Relaxed crystal structures

ReIr3Pt2 (P2/m), relaxed in r2SCAN:
{"group": "P2/m", "cell": {"a": 4.756, "b": 2.73, "c": 13.492, "beta": 89.75}, "sites": [["Ir", "2m", 0.3261, 0, 0.0858], ["Ir", "2n", 0.8332, 0.5, 0.0839], ["Re", "2m", 0.0011, 0, 0.246], ["Ir", "2n", 0.4972, 0.5, 0.2429], ["Pt", "2m", 0.6656, 0, 0.411], ["Pt", "2n", 0.1626, 0.5, 0.4119]]}

Ir4GaAl3 (P4/mmm), relaxed in r2SCAN:
{"group": "P4/mmm", "cell": {"a": 3.002, "c": 12.001}, "sites": [["Ga", "1a", 0, 0, 0], ["Al", "2g", 0, 0, 0.2511], ["Al", "1b", 0, 0, 0.5], ["Ir", "2h", 0.5, 0.5, 0.1266], ["Ir", "2h", 0.5, 0.5, 0.3755]]}

Ir4Ga (I4/mmm), relaxed in PBEsol:
{"group": "I4/mmm", "cell": {"a": 2.742, "c": 18.589}, "sites": [["Ga", "2a", 0, 0, 0], ["Ir", "4e", 0, 0, 0.4024], ["Ir", "4e", 0, 0, 0.1998]]}

Ir6Zn (I4/mmm), relaxed in r2SCAN:
{"group": "I4/mmm", "cell": {"a": 2.725, "c": 26.611}, "sites": [["Zn", "2a", 0, 0, 0], ["Ir", "4e", 0, 0, 0.4284], ["Ir", "4e", 0, 0, 0.1415], ["Ir", "4e", 0, 0, 0.2864]]}

TaIr4Ga3 (I4/mmm), relaxed in PBEsol:
{"group": "I4/mmm", "cell": {"a": 4.051, "c": 13.986}, "sites": [["Ta", "2a", 0, 0, 0], ["Ga", "2b", 0, 0, 0.5], ["Ga", "4e", 0, 0, 0.2532], ["Ir", "8g", 0, 0.5, 0.1276]]}

Ir2AlSi (P4/mmm), relaxed in r2SCAN:
{"group": "P4/mmm", "cell": {"a": 2.837, "c": 6.654}, "sites": [["Al", "1a", 0, 0, 0], ["Si", "1b", 0, 0, 0.5], ["Ir", "2h", 0.5, 0.5, 0.2744]]}

TaIr5Zn2 (I4/mmm), relaxed in PBEsol:
{"group": "I4/mmm", "cell": {"a": 3.959, "c": 14.372}, "sites": [["Ta", "2a", 0, 0, 0], ["Ir", "2b", 0, 0, 0.5], ["Zn", "4e", 0, 0, 0.2503], ["Ir", "8g", 0, 0.5, 0.1282]]}

TaIr5Zn2 (I4/mmm), relaxed in r2SCAN:
{"group": "I4/mmm", "cell": {"a": 3.982, "c": 14.361}, "sites": [["Ta", "2a", 0, 0, 0], ["Ir", "2b", 0, 0, 0.5], ["Zn", "4e", 0, 0, 0.2503], ["Ir", "8g", 0, 0.5, 0.1284]]}

TaIr5Ga2 (I4/mmm), relaxed in r2SCAN:
{"group": "I4/mmm", "cell": {"a": 4.003, "c": 14.356}, "sites": [["Ta", "2a", 0, 0, 0], ["Ir", "2b", 0, 0, 0.5], ["Ga", "4e", 0, 0, 0.2518], ["Ir", "8g", 0, 0.5, 0.1311]]}

HfIr5Ga2 (I4/mmm), relaxed in r2SCAN:
{"group": "I4/mmm", "cell": {"a": 4.063, "c": 14.139}, "sites": [["Hf", "2a", 0, 0, 0], ["Ir", "2b", 0, 0, 0.5], ["Ga", "4e", 0, 0, 0.2501], ["Ir", "8g", 0, 0.5, 0.1358]]}

HfIr5Ga2 (I4/mmm), relaxed in PBEsol:
{"group": "I4/mmm", "cell": {"a": 4.044, "c": 14.113}, "sites": [["Hf", "2a", 0, 0, 0], ["Ir", "2b", 0, 0, 0.5], ["Ga", "4e", 0, 0, 0.25], ["Ir", "8g", 0, 0.5, 0.1351]]}

TiIr5Ga2 (I4/mmm), relaxed in r2SCAN:
{"group": "I4/mmm", "cell": {"a": 3.993, "c": 14.133}, "sites": [["Ti", "2a", 0, 0, 0], ["Ir", "2b", 0, 0, 0.5], ["Ga", "4e", 0, 0, 0.2492], ["Ir", "8g", 0, 0.5, 0.1308]]}

HfIr5Ga2 (P4/mmm), relaxed in r2SCAN:
{"group": "P4/mmm", "cell": {"a": 4.05, "c": 7.114}, "sites": [["Hf", "1a", 0, 0, 0], ["Ir", "1c", 0.5, 0.5, 0], ["Ga", "1b", 0, 0, 0.5], ["Ga", "1d", 0.5, 0.5, 0.5], ["Ir", "4i", 0, 0.5, 0.2705]]}

HfIr5Ga2 (P4/mmm), relaxed in r2SCAN:
{"group": "P4/mmm", "cell": {"a": 4.58, "c": 5.735}, "sites": [["Hf", "1a", 0, 0, 0], ["Ga", "1c", 0.5, 0.5, 0], ["Ga", "1b", 0, 0, 0.5], ["Ir", "1d", 0.5, 0.5, 0.5], ["Ir", "4i", 0, 0.5, 0.2624]]}
